Relaxed crystal structures

Na4CdSb2 (R-3m), relaxed in r2SCAN+rVV10:
{"group": "R-3m", "cell": {"a": 5.378, "c": 27.934}, "sites": [["Na", "6c", 0, 0, 0.2082], ["Na", "6c", 0, 0, 0.4036], ["Cd", "3a", 0, 0, 0], ["Sb", "6c", 0, 0, 0.095]]}

K2CdSn4 (Imm2), relaxed in r2SCAN+rVV10:
{"group": "Imm2", "cell": {"a": 7.115, "b": 11.8, "c": 6.548}, "sites": [["K", "4d", 0, 0.2917, 0.178], ["Cd", "2a", 0, 0, 0.0057], ["Sn", "4c", 0.2303, 0, 0.3666], ["Sn", "4d", 0, 0.1336, 0.6424]]}

Cs2CdSn4 (Imm2), relaxed in r2SCAN+rVV10:
{"group": "Imm2", "cell": {"a": 7.831, "b": 12.685, "c": 6.588}, "sites": [["Cs", "4d", 0, 0.3049, 0.178], ["Cd", "2a", 0, 0, -0.005], ["Sn", "4c", 0.2052, 0, 0.3559], ["Sn", "4d", 0, 0.124, 0.6327]]}

Cs2CdGe4 (Imm2), relaxed in r2SCAN+rVV10:
{"group": "Imm2", "cell": {"a": 7.404, "b": 12.109, "c": 6.108}, "sites": [["Cs", "4d", 0, 0.3111, 0.18], ["Cd", "2a", 0, 0, -0.01], ["Ge", "4c", 0.19, 0, 0.3641], ["Ge", "4d", 0, 0.1143, 0.6153]]}

Cs2CdPb4 (Imm2), relaxed in r2SCAN+rVV10:
{"group": "Imm2", "cell": {"a": 7.819, "b": 12.604, "c": 6.802}, "sites": [["Cs", "4d", 0, 0.3051, 0.18], ["Cd", "2a", 0, 0, -0.0125], ["Pb", "4c", 0.2148, 0, 0.3451], ["Pb", "4d", 0, 0.1303, 0.6297]]}

Cs2CdPb4 (C2), relaxed in r2SCAN+rVV10:
{"group": "C2", "cell": {"a": 8.356, "b": 13.051, "c": 6.783, "beta": 116.49}, "sites": [["Cs", "2b", 0, 0.676, 0.5], ["Cs", "2a", 0, 0.3767, 0], ["Cd", "2a", 0, 0.0507, 0], ["Pb", "4c", 0.1526, 0.9595, 0.4391], ["Pb", "4c", 0.1575, 0.1419, 0.7265]]}

Rb2CdGe4 (Imm2), relaxed in r2SCAN+rVV10:
{"group": "Imm2", "cell": {"a": 7.045, "b": 11.674, "c": 6.099}, "sites": [["Rb", "4d", 0, 0.3037, 0.18], ["Cd", "2a", 0, 0, 0.0011], ["Ge", "4c", 0.2004, 0, 0.3756], ["Ge", "4d", 0, 0.1188, 0.6269]]}
